Relaxed structures: Fm-3m SrSe(100) on I-42m Cu2ZnSiTe4(001)

2 cells of SrSe(100) on 1 of Cu2ZnSiTe4(001), with [010] along [100]; the film is strained by −4.8% and −4.8% in the plane and +1.3% along its normal. The learned potential PET-MAD placed the film on the substrate, for up to three pairs of terminations. DFT then relaxed up to 6 Å on each side of the interface, with the rest of the substrate held and the rest of the film rigid, and the same atoms of each slab alone.

The interface (8 Cu, 12 Se, 4 Si, 12 Sr, 16 Te and 4 Zn atoms), relaxed in r2SCAN+rVV10:
56
Lattice="5.952 0 0 0 5.952 0 0 0 53.76" pbc="T T F"
Cu 2.96 0.035 6.801
Te 4.754 1.608 6.938
Te 1.218 4.357 6.938
Zn 2.974 2.969 8.439
Si 5.948 5.951 8.512
Te 1.46 1.437 10.04
Te 4.487 4.514 10.037
Cu 2.976 0 11.467
Cu 0 2.976 11.467
Te 4.416 1.536 12.892
Te 1.536 4.416 12.892
Zn 0 0 14.428
Si 2.976 2.976 14.428
Te 1.536 1.536 15.964
Te 4.416 4.416 15.964
Cu 2.976 0 17.39
Cu 0 2.976 17.39
Te 4.512 1.44 18.815
Te 1.44 4.512 18.815
Si 0 0 20.351
Zn 2.976 2.976 20.351
Te 1.44 1.44 21.887
Te 4.512 4.512 21.887
Cu 2.976 0 23.312
Cu 0 2.976 23.312
Te 4.412 1.543 24.737
Te 1.529 4.416 24.714
Si 2.946 2.979 26.27
Zn 5.949 5.934 26.263
Te 1.654 1.409 27.807
Te 4.35 4.465 27.771
Cu 5.615 2.552 28.832
Se 4.912 1.915 31.043
Sr 4.838 4.895 31.148
Sr 1.935 1.905 31.169
Se 1.857 4.879 31.199
Se 1.918 1.916 34.303
Sr 4.894 1.926 34.305
Sr 1.892 4.893 34.292
Se 4.866 4.902 34.291
Sr 1.903 1.919 37.457
Se 4.879 1.919 37.457
Se 1.903 4.895 37.457
Sr 4.879 4.895 37.457
Se 1.903 1.919 40.623
Sr 4.879 1.919 40.623
Sr 1.903 4.895 40.623
Se 4.879 4.895 40.623
Sr 1.906 1.923 43.796
Se 4.882 1.924 43.769
Se 1.906 4.9 43.769
Sr 4.882 4.899 43.796
Sr 4.882 1.925 46.878
Sr 1.906 4.901 46.878
Se 1.907 1.926 46.971
Se 4.883 4.902 46.971

The strained slab of Fm-3m SrSe(100) alone (12 Se and 12 Sr atoms), relaxed in r2SCAN+rVV10:
24
Lattice="5.952 0 0 0 5.952 0 0 0 30.24" pbc="T T F"
Se 4.875 1.92 7.192
Se 1.9 4.896 7.195
Sr 1.898 1.92 7.287
Sr 4.877 4.895 7.283
Se 1.897 1.918 10.391
Sr 4.873 1.917 10.36
Sr 1.899 4.894 10.361
Se 4.874 4.894 10.39
Sr 1.895 1.914 13.535
Se 4.872 1.914 13.535
Se 1.895 4.89 13.535
Sr 4.872 4.89 13.535
Se 1.895 1.914 16.701
Sr 4.872 1.914 16.701
Sr 1.895 4.89 16.701
Se 4.872 4.89 16.701
Se 4.874 1.919 19.847
Se 1.898 4.895 19.847
Sr 1.899 1.918 19.874
Sr 4.875 4.894 19.874
Se 1.9 1.921 23.048
Sr 4.875 1.92 22.955
Sr 1.899 4.896 22.955
Se 4.876 4.897 23.048
